Relaxed structures from a DFT study of the coincidence interface of Ir(111) with Ti-terminated TiN(111)

They can include metastable forms and reference structures, such as a clean host or a free molecule. Learned potentials proposed many of the starting structures, and made any amorphous part.

A slab (Ir64N39Ti52), relaxed in r2SCAN with the first 26 atoms held:
155
Lattice="10.8748 0 0 -5.4374 9.4178 0 0 0 29.2016" pbc="T T F"
N 9.207 0.456 21.979
N 1.26 1.181 21.979
N 4.188 1.905 21.979
N 7.116 2.63 21.979
N -0.831 3.354 21.979
N 2.097 4.078 21.979
N 5.025 4.803 21.979
N -2.922 5.527 21.979
N 0.005 6.252 21.979
N 2.933 6.976 21.979
N 5.861 7.701 21.979
N -2.086 8.425 21.979
N 0.842 9.15 21.979
Ti 2.933 0.698 23.201
Ti 5.861 1.422 23.201
Ti 8.789 2.147 23.201
Ti 0.842 2.871 23.201
Ti 3.77 3.596 23.201
Ti 6.698 4.32 23.201
Ti -1.249 5.044 23.201
Ti 1.679 5.769 23.201
Ti 4.606 6.493 23.201
Ti -3.341 7.218 23.201
Ti -0.413 7.942 23.201
Ti 2.515 8.667 23.201
Ti 5.443 9.391 23.201
Ir 0.645 1.124 7.138
Ir 3.364 1.121 7.129
Ir 6.091 1.122 7.127
Ir 8.811 1.124 7.134
Ir -0.706 3.473 7.136
Ir 2.005 3.473 7.138
Ir 4.731 3.474 7.137
Ir 7.454 3.478 7.138
Ir -2.065 5.827 7.138
Ir 0.653 5.82 7.134
Ir 3.37 5.822 7.145
Ir 6.091 5.83 7.147
Ir -3.431 8.185 7.137
Ir -0.71 8.18 7.127
Ir 2.012 8.179 7.132
Ir 4.725 8.186 7.145
Ir 4.728 0.34 9.281
Ir 7.452 0.326 9.29
Ir 10.159 0.339 9.315
Ir 1.996 0.352 9.297
Ir 0.648 2.693 9.324
Ir 3.374 2.692 9.301
Ir 6.11 2.692 9.291
Ir 8.82 2.691 9.314
Ir -0.71 5.038 9.315
Ir 2.007 5.028 9.313
Ir 4.738 5.04 9.309
Ir 7.459 5.051 9.311
Ir -2.077 7.409 9.296
Ir 0.642 7.381 9.286
Ir 3.362 7.384 9.304
Ir 6.08 7.407 9.308
Ir 0.643 8.938 11.45
Ir -0.699 1.893 11.529
Ir 2.026 1.934 11.513
Ir 4.773 1.922 11.468
Ir 7.479 1.884 11.486
Ir -2.077 4.262 11.526
Ir 0.642 4.264 11.528
Ir 3.399 4.263 11.51
Ir 6.113 4.273 11.498
Ir -3.45 6.638 11.503
Ir -0.75 6.619 11.491
Ir 2.003 6.581 11.495
Ir 4.728 6.604 11.505
Ir 3.361 8.926 11.5
Ir -4.804 8.971 11.508
Ir -2.096 9.005 11.468
Ir 6.136 1.059 13.648
Ir 3.432 1.194 13.716
Ir 1.938 8.12 13.71
Ir -0.76 8.223 13.65
Ir 8.834 1.065 13.787
Ir 0.69 1.169 13.81
Ir 7.493 3.413 13.782
Ir 2.007 3.506 13.811
Ir 4.82 3.458 13.754
Ir 0.56 5.832 13.787
Ir 3.37 5.786 13.801
Ir -2.102 5.856 13.784
Ir 6.101 5.858 13.813
Ir 4.682 8.156 13.801
Ir -3.445 8.267 13.758
Ir -0.71 3.459 13.855
Ti 2.877 0.62 15.98
Ti 5.779 1.502 15.978
Ti 8.785 2.198 15.986
Ti 0.822 2.857 15.989
Ti 3.693 3.62 15.963
Ti 6.656 4.343 15.961
Ti -1.214 5.013 15.984
Ti 1.725 5.779 15.964
Ti 4.623 6.506 15.973
Ti -3.34 7.133 15.97
Ti -0.34 7.874 15.989
Ti 2.607 8.745 15.97
Ti -5.417 9.385 15.96
N 4.603 0.191 17.082
N 7.5 0.981 17.101
N -0.431 1.661 17.135
N 2.499 2.348 17.121
N 5.408 3.146 17.145
N 8.358 3.868 17.141
N 0.456 4.559 17.134
N -1.641 6.725 17.125
N 1.32 7.475 17.127
N 3.365 5.289 17.162
N 6.272 6.009 17.17
N 4.2 8.188 17.159
N -3.777 8.859 17.153
Ti 9.202 0.471 18.33
Ti 1.244 1.166 18.336
Ti 4.17 1.896 18.314
Ti 7.105 2.648 18.325
Ti -0.83 3.359 18.345
Ti 2.1 4.068 18.337
Ti 5.023 4.801 18.323
Ti -2.912 5.533 18.328
Ti 0.028 6.245 18.332
Ti 2.941 6.982 18.323
Ti 5.856 7.698 18.327
Ti -2.078 8.407 18.312
Ti 0.849 9.163 18.3
N 2.932 0.691 19.566
N 5.857 1.423 19.562
N 8.783 2.152 19.571
N 0.842 2.866 19.573
N 3.768 3.589 19.574
N 6.697 4.323 19.578
N -1.243 5.047 19.574
N 1.685 5.767 19.575
N 4.606 6.494 19.583
N -3.336 7.217 19.576
N -0.406 7.944 19.562
N 2.512 8.673 19.569
N 5.437 9.391 19.578
Ti 4.607 0.213 20.823
Ti 7.531 0.941 20.826
Ti -0.413 1.664 20.83
Ti 2.515 2.385 20.829
Ti 5.438 3.111 20.828
Ti 8.369 3.836 20.829
Ti 0.425 4.563 20.83
Ti 3.35 5.287 20.83
Ti 6.28 6.009 20.832
Ti -1.665 6.734 20.83
Ti 1.262 7.464 20.825
Ti 4.189 8.187 20.831
Ti -3.755 8.905 20.827

A periodic cell (Ir96N39Ti52), relaxed in r2SCAN with the first 42 atoms held:
187
Lattice="10.8748 0 0 -5.4374 9.4178 0 5.4374 -3.1393 22.7769" pbc="T T T"
Ir 8.178 -0.073 1.118
Ir 2.766 0.04 1.113
Ir 5.527 -0.007 1.13
Ir 10.873 -0.002 1.079
Ir 4.107 2.335 1.07
Ir 1.285 2.368 1.118
Ir 6.795 2.388 1.07
Ir 9.453 2.374 1.113
Ir 2.667 4.632 1.13
Ir 5.406 4.69 1.07
Ir 8.114 4.788 1.13
Ir 4.089 6.998 1.113
Ir 6.845 7.118 1.118
Ir -0.072 4.735 1.253
Ir 1.369 6.986 1.253
Ir -1.301 7.109 1.253
N 8.326 -2.416 20.524
N 14.238 -1.001 20.524
N 6.296 -0.257 20.533
N 10.057 3.412 20.524
N 2.067 4.09 20.533
N 7.946 5.579 20.533
N -0.001 6.277 20.5
N 11.259 -1.698 20.553
N 9.212 0.513 20.553
N 12.15 1.18 20.553
N 4.223 1.891 20.59
N 7.122 2.71 20.59
N 4.964 4.811 20.59
Ti 9.968 -2.893 21.706
Ti 12.947 -2.128 21.718
Ti 5.067 -1.481 21.709
Ti 7.995 -0.734 21.718
Ti 10.873 -0.002 21.693
Ti 13.83 0.659 21.706
Ti 5.985 1.402 21.706
Ti 8.823 2.228 21.706
Ti 11.679 2.857 21.718
Ti 3.659 3.53 21.706
Ti 6.665 4.48 21.706
Ti 9.62 5.127 21.709
Ti 1.621 5.767 21.709
Ir -0.024 1.556 3.393
Ir 2.703 1.568 3.381
Ir 5.46 1.57 3.38
Ir 8.162 1.555 3.381
Ir -1.404 3.921 3.418
Ir 1.32 3.896 3.413
Ir 4.066 3.901 3.38
Ir 6.782 3.942 3.38
Ir 2.74 6.24 3.418
Ir -2.724 6.323 3.413
Ir 5.444 6.289 3.381
Ir 1.4 8.611 3.413
Ir 4.098 8.617 3.393
Ir -4.078 8.657 3.393
Ir -1.34 8.669 3.418
Ir -0.001 6.277 3.456
Ir 1.354 0.79 5.604
Ir 4.081 0.799 5.61
Ir 6.799 0.782 5.608
Ir 9.51 0.776 5.604
Ir -0.02 3.129 5.611
Ir 2.715 3.135 5.608
Ir 5.436 3.137 5.606
Ir 8.139 3.133 5.61
Ir -1.372 5.495 5.621
Ir 1.361 5.48 5.621
Ir 4.088 5.481 5.61
Ir 6.794 5.496 5.608
Ir 2.734 7.835 5.611
Ir 5.445 7.846 5.604
Ir -2.718 7.867 5.611
Ir 0.007 7.855 5.621
Ir 2.72 0.001 7.827
Ir 5.455 0.007 7.824
Ir 8.17 0.003 7.825
Ir 10.873 -0.002 7.83
Ir 1.354 2.337 7.825
Ir 4.081 2.345 7.832
Ir 6.8 2.36 7.832
Ir 9.51 2.353 7.827
Ir -0.01 4.698 7.815
Ir 2.716 4.687 7.824
Ir 5.428 4.707 7.832
Ir 8.138 4.719 7.824
Ir -1.364 7.073 7.815
Ir 1.37 7.059 7.815
Ir 4.078 7.058 7.827
Ir 6.784 7.073 7.825
Ir 4.115 -0.76 10.023
Ir 6.839 -0.786 10.018
Ir 5.459 1.58 10.043
Ir 1.337 3.885 10.018
Ir 4.076 3.897 10.043
Ir 6.774 3.936 10.043
Ir 9.472 3.942 10.023
Ir 2.721 6.23 10.023
Ir -0.001 6.277 9.98
Ir 8.132 6.314 10.018
Ir 9.528 -0.807 10.056
Ir 12.243 -0.765 10.056
Ir 2.732 1.567 10.055
Ir 8.148 1.581 10.055
Ir 10.849 1.566 10.056
Ir 5.428 6.264 10.055
Ir 5.507 -1.6 12.183
Ir 1.298 5.445 12.183
Ir 9.503 5.567 12.183
Ir 8.195 -1.653 12.306
Ir 13.642 -1.496 12.306
Ir 4.15 0.768 12.318
Ir 6.856 0.762 12.323
Ir 2.669 3.095 12.323
Ir 10.783 3.143 12.306
Ir 8.131 3.209 12.318
Ir 4.027 5.436 12.318
Ir 6.783 5.555 12.323
Ir 10.904 -1.554 12.366
Ir 9.514 0.748 12.366
Ir 12.203 0.8 12.366
Ir 5.436 3.137 12.357
Ti 4.888 -1.405 14.507
Ti 7.917 -0.663 14.506
Ti 10.873 -0.002 14.52
Ti 2.877 0.73 14.495
Ti 5.806 1.477 14.504
Ti 8.8 2.125 14.495
Ti 0.904 2.889 14.506
Ti 3.814 3.648 14.504
Ti 6.689 4.287 14.504
Ti 9.644 4.934 14.507
Ti 1.776 5.884 14.507
Ti 4.631 6.557 14.495
Ti 7.487 7.186 14.506
N 6.65 -1.895 15.622
N 0.471 4.603 15.622
N 9.188 6.705 15.622
N 9.597 -1.184 15.66
N 12.535 -0.516 15.66
N 4.577 0.253 15.679
N 7.509 0.997 15.689
N 10.488 1.695 15.66
N 2.546 2.412 15.689
N 5.436 3.137 15.713
N 8.364 3.835 15.679
N 3.368 5.324 15.679
N 6.253 6.003 15.689
Ti -0.001 6.277 16.82
Ti 11.277 -1.7 16.882
Ti 3.33 -0.978 16.867
Ti 6.263 -0.235 16.858
Ti 9.201 0.498 16.882
Ti 12.143 1.197 16.882
Ti 4.188 1.923 16.873
Ti 7.111 2.664 16.873
Ti 10.053 3.372 16.867
Ti 2.102 4.108 16.858
Ti 5.009 4.825 16.873
Ti 7.943 5.54 16.858
Ti 2.925 7.019 16.867
N 12.956 -2.188 18.1
N 5.015 -1.455 18.087
N 7.939 -0.712 18.1
N 10.873 -0.002 18.106
N 2.933 0.709 18.112
N 5.858 1.451 18.125
N 8.791 2.184 18.112
N 11.725 2.895 18.1
N 3.765 3.615 18.125
N 6.686 4.346 18.125
N 9.624 5.069 18.087
N 1.67 5.799 18.087
N 4.584 6.52 18.112
Ti 6.684 -1.927 19.339
Ti 9.604 -1.2 19.331
Ti 12.546 -0.502 19.331
Ti 7.542 0.975 19.345
Ti 10.47 1.697 19.331
Ti 2.51 2.395 19.345
Ti 11.301 4.589 19.339
Ti 6.256 6.043 19.345
Ti 9.198 6.75 19.339
Ti 4.609 0.231 19.355
Ti 5.436 3.137 19.393
Ti 8.366 3.874 19.355
Ti 3.333 5.307 19.355

A periodic cell (Ir95N39Ti52), relaxed in r2SCAN with the first 42 atoms held:
186
Lattice="10.8748 0 0 -5.4374 9.4178 0 5.4374 -3.1393 22.7769" pbc="T T T"
Ir 8.178 -0.072 1.118
Ir 2.766 0.041 1.113
Ir 5.526 -0.007 1.13
Ir 10.873 -0.001 1.079
Ir 4.107 2.336 1.07
Ir 1.284 2.369 1.118
Ir 6.795 2.388 1.07
Ir 9.453 2.375 1.113
Ir 2.667 4.632 1.13
Ir 5.406 4.69 1.07
Ir 8.114 4.789 1.13
Ir 4.089 6.999 1.113
Ir 6.845 7.118 1.118
Ir -0.072 4.736 1.253
Ir 1.369 6.987 1.253
Ir -1.301 7.109 1.253
N 8.326 -2.415 20.524
N 14.238 -1 20.524
N 6.295 -0.256 20.533
N 10.056 3.412 20.524
N 2.067 4.091 20.533
N 7.946 5.58 20.533
N -0.001 6.278 20.5
N 11.259 -1.697 20.553
N 9.212 0.513 20.553
N 12.15 1.181 20.553
N 4.222 1.892 20.59
N 7.122 2.71 20.59
N 4.963 4.812 20.59
Ti 9.968 -2.892 21.706
Ti 12.947 -2.128 21.718
Ti 5.066 -1.48 21.709
Ti 7.995 -0.733 21.718
Ti 10.873 -0.001 21.693
Ti 13.83 0.66 21.706
Ti 5.984 1.403 21.706
Ti 8.822 2.229 21.706
Ti 11.678 2.858 21.718
Ti 3.659 3.531 21.706
Ti 6.665 4.481 21.706
Ti 9.62 5.128 21.709
Ti 1.621 5.767 21.709
Ir -0.023 1.566 3.408
Ir 2.704 1.57 3.384
Ir 5.459 1.57 3.381
Ir 8.16 1.557 3.384
Ir -1.405 3.922 3.419
Ir 1.321 3.899 3.415
Ir 4.066 3.902 3.381
Ir 6.783 3.943 3.381
Ir 2.74 6.24 3.419
Ir -2.723 6.322 3.415
Ir 5.444 6.288 3.384
Ir 1.398 8.612 3.415
Ir 4.09 8.615 3.408
Ir -4.071 8.652 3.408
Ir -1.34 8.67 3.419
Ir -0.001 6.278 3.462
Ir 1.354 0.792 5.604
Ir 4.081 0.797 5.615
Ir 6.797 0.78 5.613
Ir 9.509 0.776 5.604
Ir -0.021 3.135 5.626
Ir 2.713 3.139 5.613
Ir 5.436 3.138 5.607
Ir 8.141 3.135 5.615
Ir -1.366 5.499 5.632
Ir 1.355 5.486 5.632
Ir 4.086 5.482 5.615
Ir 6.798 5.496 5.613
Ir 0.006 7.848 5.632
Ir 2.729 7.832 5.626
Ir 5.445 7.847 5.604
Ir -2.713 7.865 5.626
Ir 2.72 -0.004 7.827
Ir 5.453 -0.01 7.834
Ir 8.166 -0.001 7.828
Ir 10.873 -0.001 7.828
Ir 1.352 2.344 7.828
Ir 4.082 2.347 7.836
Ir 6.798 2.362 7.836
Ir 9.515 2.357 7.827
Ir 2.701 4.698 7.834
Ir 5.427 4.707 7.836
Ir 8.154 4.727 7.834
Ir 4.073 7.061 7.827
Ir 6.79 7.072 7.828
Ir -0.006 4.72 7.864
Ir -1.348 7.06 7.864
Ir 1.35 7.052 7.864
Ir 4.106 -0.756 10.011
Ir 6.835 -0.769 10.02
Ir 1.352 3.88 10.02
Ir 9.473 3.934 10.011
Ir 2.728 6.237 10.011
Ir 8.12 6.304 10.02
Ir 9.526 -0.807 10.051
Ir 12.245 -0.765 10.051
Ir 2.737 1.561 10.053
Ir 5.462 1.576 10.054
Ir 8.151 1.59 10.053
Ir 10.849 1.569 10.051
Ir 4.07 3.897 10.054
Ir 6.776 3.942 10.054
Ir 5.42 6.264 10.053
Ir 1.243 5.51 12.07
Ir -1.289 5.584 12.07
Ir 0.041 7.739 12.07
Ir 8.165 -1.65 12.285
Ir 13.656 -1.522 12.285
Ir 4.149 0.768 12.328
Ir 6.855 0.77 12.341
Ir 2.675 3.093 12.341
Ir 8.132 3.209 12.328
Ir 10.799 3.169 12.285
Ir 4.026 5.438 12.328
Ir 6.777 5.552 12.341
Ir 10.897 -1.555 12.354
Ir 9.515 0.755 12.354
Ir 12.207 0.797 12.354
Ir 5.436 3.138 12.352
Ti 4.899 -1.367 14.438
Ti 9.606 4.926 14.438
Ti 1.803 5.856 14.438
Ti 7.927 -0.666 14.503
Ti 10.873 -0.001 14.513
Ti 2.876 0.738 14.493
Ti 5.808 1.479 14.508
Ti 8.795 2.121 14.493
Ti 0.895 2.883 14.503
Ti 3.813 3.646 14.508
Ti 6.687 4.29 14.508
Ti 4.637 6.555 14.493
Ti 7.485 7.198 14.503
N 6.659 -1.91 15.578
N 0.453 4.603 15.578
N 9.196 6.721 15.578
N 9.6 -1.186 15.656
N 12.536 -0.511 15.656
N 4.58 0.253 15.673
N 7.51 0.995 15.689
N 10.484 1.694 15.656
N 2.542 2.414 15.689
N 5.436 3.138 15.721
N 8.362 3.839 15.673
N 3.366 5.322 15.673
N 6.255 6.006 15.689
Ti 6.264 -0.243 16.848
Ti 2.094 4.112 16.848
Ti 7.95 5.546 16.848
Ti -0.001 6.278 16.767
Ti 11.277 -1.698 16.88
Ti 3.337 -0.978 16.853
Ti 9.201 0.498 16.88
Ti 12.141 1.197 16.88
Ti 4.187 1.924 16.874
Ti 7.112 2.664 16.874
Ti 10.05 3.379 16.853
Ti 5.008 4.827 16.874
Ti 2.92 7.014 16.853
N 12.96 -2.186 18.094
N 5.017 -1.459 18.073
N 7.938 -0.715 18.094
N 10.873 -0.001 18.105
N 2.933 0.707 18.109
N 5.858 1.448 18.121
N 8.792 2.186 18.109
N 11.722 2.899 18.094
N 3.761 3.618 18.121
N 6.688 4.349 18.121
N 9.627 5.074 18.073
N 1.664 5.8 18.073
N 4.582 6.521 18.109
Ti 6.682 -1.929 19.331
Ti 9.603 -1.201 19.328
Ti 12.547 -0.501 19.328
Ti 7.541 0.973 19.343
Ti 10.47 1.699 19.328
Ti 2.509 2.398 19.343
Ti 0.425 4.593 19.331
Ti 6.259 6.043 19.343
Ti 9.201 6.751 19.331
Ti 4.609 0.233 19.352
Ti 5.436 3.138 19.392
Ti 8.366 3.875 19.352
Ti 3.333 5.307 19.352

A periodic cell (Ir95N39Ti52), relaxed in r2SCAN with the first 42 atoms held:
186
Lattice="10.8748 0 0 -5.4374 9.4178 0 5.4374 -3.1393 22.7769" pbc="T T T"
Ir 8.178 -0.072 1.118
Ir 2.766 0.041 1.113
Ir 5.526 -0.007 1.13
Ir 10.873 -0.001 1.079
Ir 4.107 2.336 1.07
Ir 1.284 2.368 1.118
Ir 6.795 2.388 1.07
Ir 9.453 2.374 1.113
Ir 2.667 4.632 1.13
Ir 5.405 4.69 1.07
Ir 8.114 4.789 1.13
Ir 4.088 6.999 1.113
Ir 6.845 7.118 1.118
Ir -0.072 4.736 1.253
Ir 1.368 6.987 1.253
Ir -1.302 7.109 1.253
N 8.325 -2.415 20.524
N 14.237 -1.001 20.524
N 6.295 -0.256 20.533
N 10.056 3.412 20.524
N 2.066 4.091 20.533
N 7.945 5.579 20.533
N -0.002 6.277 20.5
N 11.258 -1.698 20.553
N 9.211 0.513 20.553
N 12.149 1.181 20.553
N 4.222 1.892 20.59
N 7.121 2.71 20.59
N 4.963 4.812 20.59
Ti 9.967 -2.892 21.706
Ti 12.946 -2.128 21.718
Ti 5.066 -1.48 21.709
Ti 7.995 -0.733 21.718
Ti 10.873 -0.001 21.693
Ti 13.829 0.66 21.706
Ti 5.984 1.402 21.706
Ti 8.822 2.229 21.706
Ti 11.678 2.857 21.718
Ti 3.658 3.531 21.706
Ti 6.664 4.481 21.706
Ti 9.62 5.127 21.709
Ti 1.621 5.767 21.709
Ir -0.008 1.567 3.403
Ir 2.716 1.578 3.389
Ir 5.474 1.581 3.383
Ir 8.177 1.566 3.386
Ir -1.389 3.933 3.424
Ir 1.334 3.908 3.417
Ir 4.08 3.913 3.383
Ir 6.796 3.953 3.384
Ir -2.709 6.334 3.422
Ir 2.753 6.253 3.421
Ir 5.459 6.302 3.39
Ir 1.415 8.622 3.415
Ir 4.114 8.63 3.403
Ir -4.063 8.669 3.404
Ir -1.326 8.679 3.425
Ir 0.013 6.288 3.459
Ir 1.381 0.817 5.628
Ir 4.105 0.818 5.616
Ir 6.822 0.801 5.614
Ir 9.534 0.796 5.612
Ir 0.005 3.151 5.619
Ir 2.74 3.156 5.612
Ir 5.459 3.156 5.611
Ir 8.163 3.152 5.619
Ir -1.348 5.513 5.628
Ir 1.385 5.5 5.632
Ir 4.112 5.498 5.615
Ir 6.819 5.513 5.617
Ir -2.686 7.881 5.633
Ir 0.032 7.873 5.625
Ir 2.756 7.854 5.616
Ir 5.466 7.861 5.628
Ir 2.753 0.025 7.838
Ir 5.487 0.028 7.835
Ir 8.205 0.028 7.833
Ir 10.911 0.027 7.836
Ir 4.108 2.372 7.843
Ir 6.831 2.385 7.84
Ir 9.548 2.386 7.84
Ir 0.031 4.731 7.835
Ir 2.745 4.717 7.839
Ir 5.457 4.731 7.844
Ir 8.176 4.745 7.839
Ir -1.319 7.093 7.837
Ir 1.405 7.083 7.827
Ir 4.109 7.08 7.84
Ir 6.821 7.096 7.838
Ir 1.387 2.377 7.852
Ir 6.884 -0.763 10.035
Ir 4.16 -0.734 10.041
Ir 5.497 1.608 10.048
Ir 6.818 3.962 10.049
Ir 0.067 6.303 10.032
Ir 8.187 6.342 10.033
Ir 9.573 -0.772 10.054
Ir 12.285 -0.737 10.065
Ir 2.766 1.599 10.062
Ir 8.192 1.618 10.057
Ir 10.892 1.607 10.066
Ir 4.097 3.933 10.065
Ir 1.375 3.959 10.084
Ir 9.534 3.994 10.052
Ir 2.754 6.262 10.052
Ir 5.471 6.291 10.067
Ir 5.598 -1.567 12.207
Ir -1.28 5.618 12.217
Ir 8.25 -1.612 12.266
Ir 2.823 -1.467 12.318
Ir 4.19 0.804 12.33
Ir 6.913 0.811 12.33
Ir 2.706 3.149 12.306
Ir 10.845 3.197 12.302
Ir 8.188 3.268 12.331
Ir 4.07 5.476 12.296
Ir 6.851 5.589 12.331
Ir 10.947 -1.53 12.361
Ir 9.569 0.793 12.361
Ir 12.247 0.843 12.369
Ir 5.474 3.169 12.36
Ti 1.707 5.84 14.254
Ti 4.873 -1.461 14.503
Ti 7.858 -0.694 14.486
Ti 10.856 -0.016 14.52
Ti 2.868 0.703 14.501
Ti 5.782 1.46 14.507
Ti 8.759 2.102 14.492
Ti 0.887 2.856 14.51
Ti 3.786 3.658 14.489
Ti 6.667 4.281 14.505
Ti 9.598 4.903 14.503
Ti 4.591 6.556 14.486
Ti 7.466 7.183 14.508
N 6.633 -1.955 15.577
N 9.561 -1.195 15.642
N 0.435 4.571 15.58
N 3.302 5.331 15.613
N 9.16 6.678 15.628
N 12.519 -0.528 15.662
N 4.562 0.225 15.675
N 7.484 0.971 15.687
N 10.457 1.676 15.66
N 2.534 2.398 15.678
N 5.411 3.126 15.708
N 8.331 3.812 15.692
N 6.224 5.996 15.679
Ti 6.243 -0.256 16.848
Ti 2.075 4.109 16.82
Ti -0.006 6.243 16.788
Ti 2.881 6.99 16.817
Ti 11.257 -1.712 16.879
Ti 3.318 -0.992 16.87
Ti 9.177 0.478 16.875
Ti 12.127 1.182 16.882
Ti 4.17 1.914 16.87
Ti 7.086 2.646 16.871
Ti 10.026 3.346 16.866
Ti 4.987 4.818 16.863
Ti 7.918 5.527 16.861
N 12.942 -2.197 18.099
N 5.007 -1.472 18.079
N 7.925 -0.731 18.088
N 10.858 -0.01 18.104
N 2.923 0.701 18.11
N 5.844 1.435 18.12
N 8.777 2.172 18.111
N 11.714 2.89 18.09
N 3.746 3.613 18.112
N 6.664 4.338 18.12
N 9.613 5.059 18.081
N 1.655 5.787 18.063
N 4.561 6.512 18.097
Ti 6.677 -1.931 19.329
Ti 9.595 -1.208 19.325
Ti 12.539 -0.507 19.328
Ti 7.536 0.969 19.342
Ti 10.464 1.689 19.33
Ti 2.503 2.395 19.339
Ti 11.295 4.584 19.332
Ti 3.325 5.304 19.342
Ti 6.247 6.04 19.344
Ti 9.195 6.746 19.335
Ti 4.605 0.228 19.354
Ti 5.429 3.135 19.388
Ti 8.361 3.871 19.352

A periodic cell (Ir95N39Ti52), relaxed in r2SCAN with the first 42 atoms held:
186
Lattice="10.8748 0 0 -5.4374 9.4178 0 5.4374 -3.1393 22.7769" pbc="T T T"
Ir 8.178 -0.072 1.118
Ir 2.766 0.041 1.113
Ir 5.526 -0.007 1.13
Ir 10.873 -0.001 1.079
Ir 4.107 2.336 1.07
Ir 1.284 2.368 1.118
Ir 6.795 2.388 1.07
Ir 9.453 2.374 1.113
Ir 2.667 4.632 1.13
Ir 5.405 4.69 1.07
Ir 8.114 4.789 1.13
Ir 4.088 6.999 1.113
Ir 6.845 7.118 1.118
Ir -0.072 4.736 1.253
Ir 1.368 6.987 1.253
Ir -1.302 7.109 1.253
N 8.325 -2.415 20.524
N 14.237 -1.001 20.524
N 6.295 -0.256 20.533
N 10.056 3.412 20.524
N 2.066 4.091 20.533
N 7.945 5.579 20.533
N -0.002 6.277 20.5
N 11.258 -1.698 20.553
N 9.211 0.513 20.553
N 12.149 1.181 20.553
N 4.222 1.892 20.59
N 7.121 2.71 20.59
N 4.963 4.812 20.59
Ti 9.967 -2.892 21.706
Ti 12.946 -2.128 21.718
Ti 5.066 -1.48 21.709
Ti 7.995 -0.733 21.718
Ti 10.873 -0.001 21.693
Ti 13.829 0.66 21.706
Ti 5.984 1.402 21.706
Ti 8.822 2.229 21.706
Ti 11.678 2.857 21.718
Ti 3.658 3.531 21.706
Ti 6.664 4.481 21.706
Ti 9.62 5.127 21.709
Ti 1.621 5.767 21.709
Ir -0.024 1.549 3.408
Ir 8.148 1.548 3.394
Ir 2.695 1.564 3.385
Ir 5.45 1.566 3.381
Ir -1.409 3.927 3.431
Ir 1.313 3.892 3.416
Ir 4.057 3.895 3.382
Ir 6.772 3.939 3.381
Ir 2.731 6.235 3.42
Ir -2.732 6.319 3.414
Ir 5.436 6.286 3.383
Ir 1.39 8.606 3.413
Ir 4.09 8.612 3.396
Ir -4.086 8.651 3.396
Ir -1.349 8.665 3.424
Ir -0.009 6.273 3.458
Ir 1.343 0.782 5.621
Ir 4.067 0.786 5.62
Ir 6.782 0.774 5.614
Ir 9.494 0.768 5.604
Ir -0.034 3.121 5.616
Ir 2.702 3.125 5.615
Ir 5.421 3.126 5.61
Ir 8.123 3.124 5.612
Ir -1.388 5.49 5.632
Ir 1.346 5.476 5.628
Ir 4.073 5.473 5.614
Ir 6.779 5.489 5.613
Ir 2.715 7.828 5.617
Ir 5.432 7.839 5.609
Ir -2.728 7.863 5.617
Ir -0.012 7.852 5.629
Ir 8.141 -0.006 7.827
Ir 10.857 -0.01 7.83
Ir 1.338 2.323 7.833
Ir 6.778 2.34 7.836
Ir 9.491 2.342 7.831
Ir -0.033 4.689 7.816
Ir 2.696 4.675 7.832
Ir 5.407 4.696 7.835
Ir 8.124 4.709 7.824
Ir 4.056 7.047 7.83
Ir -1.381 7.076 7.846
Ir 1.333 7.056 7.825
Ir 6.779 7.071 7.83
Ir 2.717 -0.022 7.863
Ir 5.413 -0.017 7.871
Ir 4.061 2.313 7.85
Ir 6.811 -0.805 10.014
Ir 12.21 -0.781 10.046
Ir 5.43 1.568 10.043
Ir 1.316 3.871 10.022
Ir 6.748 3.924 10.042
Ir 9.445 3.932 10.026
Ir 2.686 6.22 10.034
Ir -0.027 6.263 9.982
Ir 8.1 6.299 10.007
Ir 9.495 -0.818 10.053
Ir 2.712 1.545 10.061
Ir 8.117 1.563 10.059
Ir 10.829 1.553 10.054
Ir 4.05 3.88 10.053
Ir 5.399 6.255 10.059
Ir 5.397 -1.557 12.081
Ir 13.664 -1.482 12.185
Ir 1.261 5.438 12.208
Ir 9.468 5.583 12.177
Ir 8.165 -1.663 12.319
Ir 4.129 0.718 12.281
Ir 6.806 0.727 12.31
Ir 12.195 0.775 12.34
Ir 2.645 3.089 12.34
Ir 10.758 3.131 12.305
Ir 8.102 3.191 12.313
Ir 3.993 5.426 12.316
Ir 6.747 5.544 12.312
Ir 10.864 -1.569 12.363
Ir 9.488 0.737 12.362
Ir 5.41 3.139 12.365
Ti 7.507 7.199 14.428
Ti 4.926 -1.398 14.463
Ti 7.949 -0.654 14.507
Ti 10.885 0.01 14.512
Ti 2.89 0.753 14.482
Ti 5.821 1.492 14.494
Ti 8.819 2.139 14.493
Ti 0.913 2.906 14.502
Ti 3.822 3.661 14.504
Ti 6.701 4.294 14.5
Ti 9.666 4.95 14.501
Ti 1.806 5.881 14.504
Ti 4.648 6.563 14.489
N 6.668 -1.889 15.602
N 12.553 -0.508 15.634
N 0.485 4.611 15.625
N 9.204 6.722 15.596
N 9.617 -1.179 15.656
N 4.59 0.259 15.654
N 7.521 1.009 15.68
N 10.501 1.703 15.657
N 2.556 2.422 15.689
N 5.448 3.148 15.711
N 8.38 3.848 15.671
N 3.387 5.331 15.686
N 6.279 6.019 15.67
Ti 3.345 -0.974 16.838
Ti 6.272 -0.228 16.847
Ti 7.957 5.557 16.837
Ti 0.013 6.289 16.809
Ti 11.298 -1.693 16.863
Ti 9.212 0.505 16.88
Ti 12.154 1.204 16.875
Ti 4.2 1.929 16.867
Ti 7.124 2.674 16.872
Ti 10.063 3.381 16.866
Ti 2.112 4.114 16.859
Ti 5.022 4.832 16.871
Ti 2.941 7.025 16.865
N 12.967 -2.181 18.088
N 5.021 -1.449 18.076
N 7.946 -0.707 18.096
N 10.882 0.001 18.101
N 2.941 0.71 18.103
N 5.864 1.455 18.119
N 8.798 2.19 18.11
N 11.732 2.898 18.098
N 3.775 3.619 18.122
N 6.696 4.354 18.119
N 9.631 5.077 18.08
N 1.675 5.805 18.084
N 4.596 6.526 18.108
Ti 14.638 -2.663 19.331
Ti 6.687 -1.924 19.335
Ti 9.609 -1.197 19.328
Ti 12.55 -0.5 19.326
Ti 4.611 0.233 19.349
Ti 7.545 0.975 19.342
Ti 10.473 1.699 19.329
Ti 2.514 2.396 19.344
Ti 0.429 4.592 19.339
Ti 6.26 6.045 19.34
Ti 5.438 3.138 19.391
Ti 8.369 3.878 19.352
Ti 3.336 5.309 19.354
